Relaxed structures from a DFT study of interstitial Cu at the Σ5 (001) twist grain boundary in diamond-cubic Si

They can include metastable forms and reference structures, such as a clean host or a free molecule. Learned potentials proposed many of the starting structures, and made any amorphous part.

A periodic cell (CuSi252, charge +1), relaxed in r2SCAN:
253
Lattice="8.6081 8.6081 0 -8.6081 8.6081 0 1.5371 -4.3035 33.903" pbc="T T T"
Si 1.254 3.609 0.274
Si 1.254 12.217 0.275
Si -6.206 10.254 0.515
Si 2.402 10.254 0.515
Si -2.536 10.805 0.783
Si 6.072 10.805 0.783
Si -1.669 6.051 1.006
Si -1.668 14.659 1.006
Si -3.502 7.486 1.402
Si 5.106 7.486 1.402
Si -7.808 8.789 1.4
Si 0.8 8.789 1.4
Si 3.273 6.05 1.793
Si -5.335 6.05 1.793
Si -4.468 10.803 2.016
Si 4.14 10.803 2.016
Si -0.798 1.652 2.284
Si -0.797 10.26 2.284
Si 0.355 3.611 2.525
Si 0.355 12.22 2.525
Si -6.827 7.385 3.018
Si 1.781 7.385 3.018
Si -1.204 5.285 3.142
Si -1.204 13.893 3.141
Si 3.722 4.16 3.152
Si -3.611 9.002 3.235
Si 4.997 9.002 3.234
Si 3.723 12.769 3.152
Si 1.89 3.347 4.347
Si 1.89 11.956 4.347
Si -1.759 9.842 4.376
Si 6.849 9.842 4.377
Si -3.121 4.815 4.455
Si 5.487 4.815 4.454
Si 0.171 6.551 4.476
Si 0.17 15.16 4.475
Si -5.267 8.21 4.554
Si 3.341 8.21 4.554
Si -6.013 10.088 5.731
Si 2.595 10.089 5.73
Si -2.428 3.039 5.784
Si -4.165 6.515 5.782
Si 4.443 6.515 5.781
Si -0.744 8.271 5.775
Si 7.863 8.271 5.775
Si -2.428 11.646 5.783
Si 1.007 4.871 5.872
Si 1.007 13.48 5.87
Si -2.475 7.427 7.131
Si 6.132 7.427 7.13
Si -4.219 10.859 7.109
Si 4.388 10.86 7.109
Si 0.947 0.582 7.152
Si -0.735 3.937 7.166
Si -5.855 5.676 7.187
Si 2.754 5.676 7.187
Si 0.948 9.191 7.151
Si -0.735 12.545 7.164
Si 3.566 3.951 8.525
Si -1.62 5.695 8.474
Si 6.986 5.694 8.472
Si -6.732 7.441 8.479
Si 1.878 7.442 8.477
Si -3.346 9.139 8.488
Si 5.26 9.139 8.488
Si 3.564 12.559 8.525
Si 0.099 2.25 8.577
Si 0.1 10.859 8.575
Si 0.131 6.561 9.798
Si 0.128 15.165 9.798
Si -1.649 1.366 9.897
Si 1.851 3.113 9.901
Si -3.336 4.858 9.851
Si 5.274 4.856 9.852
Si -5.03 8.277 9.886
Si 3.577 8.278 9.888
Si -1.647 9.977 9.896
Si 1.849 11.723 9.904
Si 2.708 1.381 11.243
Si -2.526 3.133 11.188
Si 0.966 4.874 11.206
Si -0.716 8.231 11.223
Si 7.89 8.226 11.222
Si 2.704 9.989 11.245
Si -2.521 11.74 11.191
Si 0.961 13.479 11.212
Si -4.16 6.558 11.268
Si 4.449 6.557 11.266
Si -0.776 3.941 12.497
Si -0.775 12.541 12.512
Si 0.976 0.535 12.595
Si 4.397 2.292 12.595
Si -5.955 5.773 12.592
Si 2.658 5.767 12.591
Si -2.366 7.336 12.642
Si 6.244 7.325 12.645
Si 0.973 9.148 12.605
Si 4.391 10.904 12.595
Si -3.113 9.207 13.829
Si 5.496 9.209 13.819
Si 0.068 2.261 13.886
Si 3.354 3.992 13.921
Si 0.058 10.862 13.914
Si 3.338 12.601 13.922
Si -1.651 5.47 14.019
Si 6.948 5.458 14.033
Si -6.621 7.578 14.004
Si 1.98 7.567 14.001
Si 3.847 8.387 15.131
Si 1.442 3.516 15.234
Si 5.121 4.635 15.227
Si -3.504 4.688 15.198
Si -4.772 8.423 15.151
Si -1.545 1.434 15.341
Si 1.429 12.132 15.253
Si -1.553 10.023 15.371
Si -0.116 5.189 15.841
Si -0.138 13.809 15.869
Si 1.026 -1.456 16.097
Si 1.025 7.156 16.102
Si -3.92 6.622 16.374
Si 4.703 6.6 16.36
Si -3.058 2.781 16.537
Si 5.572 2.757 16.6
Si 3.698 9.941 16.926
Si -0.562 0.044 16.974
Si 3.737 1.322 16.991
Si -0.583 8.609 16.994
Si 1.911 2.766 17.375
Si 1.877 11.373 17.4
Si -5.851 6.613 17.607
Si 2.774 6.6 17.588
Si -2.18 7.129 17.883
Si 6.412 7.193 17.872
Si -1.006 5.168 18.088
Si 7.58 5.227 18.131
Cu 5.591 9.681 18.451
Si 0.429 1.427 18.607
Si 0.387 10.022 18.613
Si -2.622 3.535 18.726
Si 6.02 3.541 18.736
Si 2.347 4.646 18.75
Si -4.986 8.412 18.821
Si 2.334 13.262 18.752
Si 3.577 8.386 18.864
Si 0.501 5.443 19.931
Si 5.456 7.539 20.005
Si -3.143 7.567 19.972
Si 0.504 14.072 19.956
Si -1.208 2.229 20.056
Si -4.526 3.993 20.07
Si 4.099 3.976 20.057
Si -1.217 10.872 20.069
Si 1.975 0.591 20.153
Si 1.938 9.219 20.168
Si 1.217 -1.281 21.328
Si 1.199 7.318 21.321
Si -2.134 0.525 21.39
Si 3.057 2.284 21.397
Si 4.781 5.731 21.413
Si -3.819 5.771 21.388
Si -2.143 9.154 21.366
Si 3.055 10.896 21.407
Si -0.389 3.931 21.468
Si -0.368 12.536 21.475
Si -0.43 -0.384 22.744
Si -5.612 6.553 22.715
Si 2.986 6.551 22.712
Si -0.449 8.235 22.729
Si 4.748 1.38 22.755
Si 1.36 3.121 22.798
Si 6.495 4.846 22.768
Si -2.129 4.858 22.759
Si 4.748 9.989 22.757
Si 1.368 11.738 22.816
Si 0.465 1.36 24.091
Si -3.003 3.12 24.107
Si 5.605 3.114 24.109
Si 2.186 4.849 24.141
Si 7.327 6.549 24.141
Si -1.282 6.555 24.133
Si -4.746 8.269 24.097
Si 3.859 8.265 24.095
Si 0.464 9.966 24.087
Si -6.411 4.856 24.15
Si -1.265 2.245 25.448
Si -1.263 10.85 25.449
Si 2.164 0.525 25.487
Si -4.7 3.971 25.507
Si 3.903 3.97 25.5
Si 0.448 5.7 25.474
Si 9.061 5.699 25.479
Si -3.022 7.406 25.458
Si 5.585 7.406 25.458
Si 2.162 9.133 25.486
Si 1.305 -1.203 26.835
Si -2.154 0.524 26.803
Si -0.408 3.972 26.823
Si 8.202 3.97 26.824
Si 4.775 5.696 26.847
Si 1.305 7.403 26.833
Si -2.152 9.13 26.805
Si 3.019 2.252 26.863
Si -3.829 5.697 26.851
Si 3.019 10.859 26.863
Si -0.441 -0.358 28.161
Si 4.759 1.376 28.202
Si 1.291 3.137 28.22
Si -2.104 4.838 28.214
Si 6.502 4.836 28.21
Si -5.569 6.552 28.172
Si 3.038 6.551 28.172
Si -0.439 8.249 28.162
Si 4.758 9.984 28.203
Si 1.292 11.744 28.221
Si 3.878 -0.358 29.55
Si 0.385 1.37 29.497
Si 3.878 8.249 29.55
Si 0.386 9.977 29.498
Si -2.993 3.115 29.551
Si 5.616 3.115 29.55
Si -6.408 4.874 29.573
Si 2.199 4.874 29.573
Si -1.239 6.553 29.598
Si 7.367 6.553 29.595
Si 2.127 0.569 30.83
Si 2.127 9.177 30.83
Si -1.302 2.211 30.907
Si 7.307 2.211 30.907
Si -4.711 3.956 30.931
Si 3.897 3.955 30.931
Si -3.033 7.341 30.921
Si 5.574 7.341 30.921
Si 0.547 -2.826 30.98
Si 0.548 5.781 30.981
Si -0.206 3.902 32.148
Si 8.402 3.903 32.147
Si -2.341 0.512 32.244
Si 2.969 2.244 32.229
Si -2.34 9.121 32.244
Si 2.969 10.852 32.229
Si -3.703 5.534 32.326
Si 4.904 5.534 32.326
Si 1.253 -0.957 32.357
Si 1.254 7.651 32.358
Si -1.855 4.697 33.473
Si 6.753 4.697 33.473
Si -0.579 -0.141 33.55
Si 4.349 0.978 33.559
Si -0.579 8.467 33.55
Si 4.349 9.586 33.559
Si 1.359 3.082 33.683
Si 1.359 11.691 33.682

A periodic cell (CuSi252, charge +1), relaxed in r2SCAN:
253
Lattice="8.6081 8.6081 0 -8.6081 8.6081 0 1.5371 -4.3035 33.903" pbc="T T T"
Si 1.14 3.514 0.181
Si 1.14 12.121 0.181
Si -6.321 10.159 0.42
Si 2.288 10.159 0.42
Si -2.65 10.709 0.689
Si 5.958 10.709 0.688
Si -1.783 5.956 0.912
Si -1.783 14.563 0.912
Si -3.617 7.39 1.307
Si 4.991 7.39 1.307
Si -7.922 8.693 1.306
Si 0.686 8.693 1.306
Si -5.45 5.954 1.699
Si 3.158 5.954 1.698
Si -4.583 10.707 1.921
Si 4.026 10.707 1.921
Si -0.913 1.555 2.189
Si -0.913 10.163 2.19
Si 0.239 3.515 2.43
Si 0.24 12.123 2.43
Si -6.943 7.288 2.924
Si 1.665 7.287 2.924
Si -1.32 5.188 3.047
Si -1.32 13.795 3.047
Si 3.607 4.064 3.057
Si -3.726 8.905 3.14
Si 4.882 8.905 3.139
Si 3.607 12.672 3.057
Si 1.774 3.25 4.252
Si -1.874 9.744 4.282
Si 6.733 9.745 4.282
Si 1.775 11.858 4.252
Si -3.236 4.717 4.36
Si 5.372 4.717 4.359
Si 0.055 6.454 4.381
Si 0.055 15.062 4.381
Si -5.382 8.112 4.459
Si 3.226 8.112 4.459
Si -6.13 9.99 5.636
Si 2.478 9.99 5.635
Si -2.545 2.94 5.689
Si -4.282 6.417 5.687
Si 4.326 6.416 5.686
Si -0.861 8.172 5.681
Si 7.747 8.172 5.68
Si -2.545 11.548 5.689
Si 0.89 4.772 5.776
Si 0.89 13.381 5.776
Si -2.593 7.328 7.037
Si 6.015 7.328 7.035
Si -4.336 10.76 7.014
Si 4.271 10.76 7.014
Si 0.83 0.483 7.056
Si -0.852 3.838 7.07
Si -5.972 5.577 7.092
Si 2.636 5.577 7.091
Si 0.831 9.091 7.057
Si -0.851 12.446 7.069
Si 3.447 3.851 8.43
Si -1.739 5.594 8.379
Si 6.87 5.595 8.377
Si -6.849 7.342 8.383
Si 1.759 7.341 8.383
Si -3.465 9.039 8.393
Si 5.142 9.038 8.392
Si 3.446 12.46 8.43
Si -0.019 2.15 8.481
Si -0.018 10.759 8.481
Si 0.012 6.458 9.703
Si 0.012 15.067 9.703
Si -1.767 1.265 9.8
Si 1.732 3.013 9.806
Si -3.454 4.756 9.756
Si 5.156 4.757 9.754
Si -5.15 8.178 9.791
Si 3.459 8.177 9.791
Si -1.765 9.875 9.801
Si 1.732 11.623 9.808
Si 2.586 1.28 11.149
Si -2.644 3.028 11.093
Si 0.845 4.77 11.114
Si -0.836 8.127 11.127
Si 7.769 8.125 11.127
Si 2.587 9.888 11.148
Si -2.641 11.641 11.093
Si 0.845 13.381 11.115
Si -4.279 6.457 11.17
Si 4.33 6.456 11.17
Si -0.895 3.832 12.405
Si -0.896 12.447 12.411
Si 0.853 0.435 12.504
Si 4.277 2.193 12.495
Si -6.07 5.67 12.497
Si 2.539 5.667 12.495
Si -2.485 7.229 12.546
Si 0.855 9.046 12.505
Si 4.274 10.797 12.501
Si 6.122 7.227 12.55
Si -3.233 9.107 13.725
Si 5.375 9.102 13.732
Si -0.062 2.153 13.804
Si 3.234 3.891 13.825
Si -0.058 10.766 13.805
Si 3.228 12.498 13.825
Si -1.783 5.357 13.923
Si 6.827 5.362 13.936
Si -6.745 7.473 13.906
Si 1.871 7.473 13.9
Si -4.893 8.319 15.042
Si 1.32 3.414 15.137
Si -3.612 4.544 15.123
Si 4.995 4.548 15.131
Si 3.719 8.308 15.054
Si 1.313 12.034 15.143
Si -1.67 1.32 15.265
Si -1.672 9.935 15.257
Si -0.239 5.091 15.735
Si -0.248 13.704 15.762
Si 0.904 -1.551 16.002
Si 0.905 7.055 15.991
Si -4.04 6.512 16.25
Si 4.576 6.508 16.277
Si -3.168 2.653 16.483
Si 5.449 2.661 16.491
Si -0.693 -0.082 16.89
Si 3.617 1.227 16.878
Si -0.688 8.53 16.87
Si 3.607 9.827 16.884
Si 1.775 2.657 17.281
Si 1.78 11.267 17.278
Si -5.962 6.5 17.498
Si 2.636 6.524 17.502
Si -2.294 7.058 17.733
Si 6.313 7.06 17.779
Si -1.157 5.085 17.969
Si 7.465 5.099 18.015
Si 0.297 1.314 18.514
Si 0.28 9.935 18.496
Si -2.701 3.415 18.62
Si 5.896 3.431 18.631
Si 2.231 4.555 18.631
Si 2.228 13.151 18.646
Si -5.112 8.31 18.704
Si 3.497 8.32 18.724
Si 0.359 5.357 19.811
Si -3.232 7.476 19.844
Si 0.394 13.967 19.837
Si -4.612 3.879 19.941
Si 5.345 7.479 19.87
Si -1.327 2.152 19.958
Si 3.98 3.896 19.957
Si 1.839 9.123 20.036
Si -1.319 10.777 19.957
Si 1.863 0.494 20.054
Si 1.105 -1.383 21.219
Cu -1.39 6.454 21.208
Si 1.104 7.252 21.23
Si 2.947 2.193 21.291
Si -3.926 5.651 21.283
Si 4.675 5.675 21.279
Si -2.247 9.078 21.274
Si 6.361 9.052 21.268
Si 2.946 10.8 21.293
Si -0.487 3.814 21.375
Si -0.485 12.447 21.368
Si -0.549 -0.474 22.628
Si 2.881 6.446 22.617
Si -5.714 6.469 22.614
Si 4.633 9.882 22.646
Si 4.631 1.29 22.661
Si 1.266 3.032 22.711
Si -2.244 4.712 22.711
Si 6.373 4.766 22.652
Si -0.537 8.196 22.689
Si 1.265 11.659 22.699
Si 0.352 1.263 23.983
Si -3.138 2.981 24.044
Si 5.497 3.032 24.002
Si -6.517 4.768 24.046
Si 7.215 6.46 24.031
Si -4.86 8.18 24.001
Si 3.746 8.17 23.996
Si 0.379 9.926 24.03
Si 2.086 4.754 24.052
Si -1.391 6.463 24.057
Si 2.047 0.435 25.389
Si -1.367 2.142 25.359
Si -4.822 3.881 25.421
Si 3.801 3.876 25.409
Si 0.349 5.602 25.384
Si 8.949 5.612 25.373
Si -3.142 7.319 25.366
Si 5.476 7.309 25.357
Si 2.064 9.038 25.402
Si -1.383 10.772 25.361
Si 1.193 -1.296 26.736
Si -2.266 0.424 26.71
Si -0.52 3.877 26.73
Si 8.093 3.888 26.73
Si 1.193 7.311 26.742
Si -2.262 9.041 26.711
Si 2.908 2.158 26.766
Si -3.941 5.606 26.759
Si 4.668 5.604 26.753
Si 2.908 10.767 26.78
Si -0.552 -0.454 28.067
Si 4.645 1.282 28.108
Si 1.181 3.044 28.126
Si -2.216 4.744 28.121
Si 6.392 4.747 28.119
Si -5.684 6.46 28.078
Si 2.928 6.457 28.078
Si -0.552 8.157 28.069
Si 4.65 9.89 28.113
Si 1.176 11.653 28.131
Si 0.272 1.277 29.402
Si 0.272 9.885 29.405
Si 3.765 -0.452 29.456
Si -3.103 3.022 29.459
Si 5.504 3.022 29.455
Si -6.521 4.782 29.48
Si 2.087 4.78 29.479
Si -1.352 6.46 29.504
Si 7.256 6.46 29.505
Si 3.766 8.155 29.457
Si 2.014 0.475 30.735
Si 2.014 9.083 30.736
Si -1.413 2.117 30.814
Si 7.193 2.117 30.814
Si -4.824 3.861 30.837
Si 3.784 3.861 30.836
Si -3.147 7.247 30.827
Si 5.461 7.247 30.828
Si 0.435 -2.92 30.888
Si 0.436 5.688 30.887
Si 2.855 2.15 32.135
Si -0.318 3.809 32.054
Si 8.289 3.808 32.054
Si 2.855 10.758 32.135
Si -2.454 0.419 32.15
Si -3.817 5.44 32.232
Si 4.791 5.439 32.232
Si -2.455 9.026 32.15
Si 1.14 -1.05 32.264
Si 1.141 7.557 32.264
Si -1.969 4.601 33.378
Si 6.639 4.601 33.378
Si -0.693 -0.236 33.456
Si 4.234 0.883 33.465
Si -0.694 8.371 33.456
Si 4.235 9.491 33.465
Si 1.245 2.987 33.589
Si 1.244 11.595 33.589

A periodic cell (CuSi252, charge +1), relaxed in r2SCAN:
253
Lattice="8.6081 8.6081 0 -8.6081 8.6081 0 1.5371 -4.3035 33.903" pbc="T T T"
Si 1.146 3.52 0.174
Si 1.145 12.127 0.173
Si -6.315 10.164 0.414
Si 2.292 10.164 0.413
Si -2.645 10.715 0.683
Si 5.962 10.715 0.683
Si -1.778 5.961 0.905
Si -1.778 14.569 0.906
Si -3.612 7.395 1.301
Si 4.996 7.395 1.301
Si -7.917 8.699 1.3
Si 0.691 8.698 1.3
Si -5.445 5.958 1.692
Si 3.163 5.958 1.693
Si -4.578 10.711 1.916
Si 4.029 10.711 1.916
Si -0.908 1.56 2.184
Si -0.908 10.167 2.184
Si 0.245 3.52 2.424
Si 0.244 12.127 2.424
Si -6.938 7.291 2.918
Si 1.67 7.291 2.918
Si -1.315 5.191 3.04
Si -1.315 13.799 3.041
Si 3.611 4.068 3.053
Si -3.722 8.909 3.134
Si 4.886 8.909 3.134
Si 3.611 12.675 3.052
Si 1.779 3.253 4.247
Si 1.779 11.86 4.247
Si -1.87 9.747 4.277
Si 6.738 9.747 4.276
Si -3.231 4.719 4.353
Si 5.377 4.719 4.355
Si 0.059 6.456 4.376
Si 0.06 15.064 4.376
Si -5.378 8.114 4.454
Si 3.231 8.114 4.454
Si -6.126 9.992 5.63
Si 2.482 9.991 5.631
Si -2.541 2.941 5.683
Si -4.278 6.417 5.68
Si 4.33 6.418 5.683
Si -0.858 8.173 5.676
Si 7.751 8.174 5.675
Si -2.542 11.549 5.685
Si 0.893 4.774 5.771
Si 0.893 13.381 5.771
Si -2.589 7.327 7.03
Si 6.02 7.329 7.031
Si -4.334 10.761 7.01
Si 4.276 10.76 7.009
Si 0.835 0.483 7.052
Si -0.848 3.837 7.065
Si -5.967 5.576 7.086
Si 2.639 5.577 7.088
Si 0.834 9.09 7.053
Si -0.847 12.445 7.066
Si 3.447 3.851 8.427
Si -1.736 5.593 8.373
Si 6.873 5.594 8.373
Si -6.845 7.34 8.377
Si 1.761 7.341 8.381
Si -3.463 9.037 8.387
Si 5.146 9.038 8.389
Si 3.45 12.458 8.425
Si -0.016 2.149 8.477
Si -0.014 10.757 8.478
Si 5.157 4.757 9.75
Si 0.014 6.454 9.7
Si 0.017 15.063 9.697
Si -1.762 1.265 9.798
Si 1.732 3.013 9.806
Si -3.45 4.753 9.752
Si -5.146 8.174 9.787
Si 3.462 8.177 9.789
Si -1.763 9.87 9.795
Si 1.738 11.619 9.804
Si 2.588 1.276 11.144
Si -2.64 3.028 11.092
Si 0.843 4.768 11.117
Si -0.835 8.121 11.122
Si 7.774 8.121 11.121
Si -2.643 11.636 11.084
Si 0.847 13.375 11.11
Si -4.275 6.454 11.167
Si 4.33 6.454 11.167
Si 2.592 9.886 11.15
Si -0.901 3.834 12.416
Si -0.895 12.435 12.399
Si 0.854 0.434 12.501
Si 4.276 2.19 12.491
Si -6.065 5.661 12.492
Si 2.539 5.665 12.495
Si -2.483 7.224 12.547
Si 6.127 7.222 12.542
Si 0.857 9.037 12.498
Si 4.284 10.795 12.502
Si -3.228 9.106 13.72
Si 5.389 9.095 13.731
Si -0.055 2.152 13.807
Si 3.228 3.884 13.822
Si -0.063 10.753 13.794
Si 3.236 12.496 13.827
Si 6.82 5.347 13.919
Si -1.785 5.36 13.943
Si -6.734 7.47 13.895
Si 1.869 7.469 13.902
Si -4.89 8.32 15.035
Si 3.729 8.297 15.04
Si 1.313 3.422 15.142
Si -3.618 4.545 15.146
Si 4.993 4.531 15.124
Si 1.319 12.008 15.128
Si -1.664 1.329 15.27
Si -1.669 9.924 15.262
Si -0.253 13.671 15.732
Si -0.245 5.097 15.761
Si 0.896 -1.591 15.981
Si 0.908 7.056 15.996
Si -4.007 6.542 16.26
Si 4.564 6.491 16.26
Si -3.161 2.65 16.503
Si 5.443 2.644 16.489
Si -0.702 -0.117 16.895
Si 3.605 1.207 16.877
Si -0.687 8.526 16.885
Si 3.626 9.801 16.874
Si 1.785 2.647 17.274
Si 1.787 11.217 17.252
Si -5.95 6.445 17.485
Si 2.638 6.502 17.501
Si 6.296 7.031 17.765
Si -2.284 7.067 17.782
Si -1.138 5.101 18.014
Si 7.448 5.062 17.965
Si 0.294 1.34 18.535
Si 0.293 9.922 18.509
Si -2.684 3.42 18.635
Si 5.898 3.407 18.63
Si 2.217 4.54 18.644
Si 2.261 13.081 18.614
Si -5.105 8.317 18.728
Si 3.502 8.304 18.716
Cu 0.914 -1.06 18.779
Si 0.393 5.369 19.84
Si 0.418 13.954 19.755
Si 4 3.933 19.943
Si -3.251 7.479 19.873
Si 5.357 7.483 19.864
Si -1.321 2.162 19.99
Si -4.598 3.875 19.958
Si 1.86 9.109 20.046
Si -1.306 10.788 19.963
Si 1.932 0.604 20.128
Si 1.102 7.238 21.22
Si 1.132 -1.314 21.259
Si -3.913 5.667 21.271
Si 4.683 5.699 21.283
Si -2.24 9.073 21.266
Si 6.352 9.06 21.27
Si 2.951 10.799 21.293
Si 3 2.292 21.351
Si -0.475 3.847 21.374
Si -0.482 12.49 21.36
Si -0.562 -0.449 22.636
Si -5.693 6.457 22.605
Si 2.885 6.472 22.609
Si -0.55 8.147 22.626
Si 4.665 1.302 22.668
Si 1.256 3.061 22.727
Si -2.225 4.768 22.657
Si 6.375 4.788 22.653
Si 4.638 9.903 22.658
Si 1.263 11.666 22.688
Si 0.36 1.281 23.991
Si -3.109 3.035 24.003
Si 5.512 3.048 24.01
Si -6.517 4.771 24.041
Si -1.389 6.472 24.03
Si 7.222 6.474 24.037
Si -4.852 8.187 23.992
Si 3.752 8.184 23.996
Si 0.355 9.895 23.971
Si 2.091 4.784 24.056
Si -1.372 2.165 25.348
Si -1.362 10.774 25.347
Si 2.058 0.441 25.385
Si -4.805 3.89 25.402
Si 3.805 3.893 25.405
Si 0.341 5.625 25.378
Si 8.956 5.619 25.372
Si -3.127 7.324 25.355
Si 5.479 7.327 25.358
Si 2.052 9.059 25.377
Si 1.2 -1.287 26.733
Si -2.259 0.443 26.703
Si -0.513 3.892 26.721
Si 8.1 3.891 26.722
Si -3.936 5.616 26.747
Si 1.196 7.331 26.73
Si -2.258 9.052 26.699
Si 2.916 2.17 26.759
Si 4.674 5.617 26.751
Si 2.912 10.779 26.759
Si -0.546 -0.441 28.06
Si 4.653 1.293 28.1
Si 1.186 3.054 28.117
Si -2.212 4.754 28.111
Si 6.399 4.755 28.112
Si -5.676 6.468 28.071
Si 2.93 6.472 28.068
Si -0.548 8.169 28.061
Si 4.651 9.901 28.1
Si 1.187 11.663 28.121
Si 3.772 -0.442 29.448
Si 0.279 1.287 29.395
Si -3.1 3.032 29.449
Si 5.51 3.032 29.449
Si 3.771 8.167 29.448
Si 0.277 9.896 29.397
Si -6.514 4.79 29.474
Si 2.092 4.792 29.469
Si -1.347 6.47 29.495
Si 7.263 6.47 29.496
Si 2.02 0.484 30.729
Si 2.018 9.092 30.729
Si -1.409 2.126 30.805
Si 7.199 2.126 30.807
Si -4.819 3.869 30.831
Si 3.788 3.87 30.828
Si -3.142 7.255 30.82
Si 5.466 7.256 30.819
Si 0.44 -2.912 30.88
Si 0.44 5.696 30.878
Si -0.314 3.816 32.046
Si 8.294 3.817 32.048
Si -2.449 0.426 32.142
Si 2.861 2.158 32.128
Si -2.449 9.034 32.144
Si 2.86 10.765 32.129
Si -3.811 5.447 32.225
Si 4.796 5.448 32.224
Si 1.146 -1.043 32.257
Si 1.145 7.564 32.256
Si -0.689 -0.231 33.449
Si -1.964 4.608 33.372
Si 6.643 4.608 33.372
Si -0.688 8.377 33.45
Si 4.239 0.89 33.458
Si 4.24 9.497 33.458
Si 1.249 2.993 33.581
Si 1.249 11.601 33.583
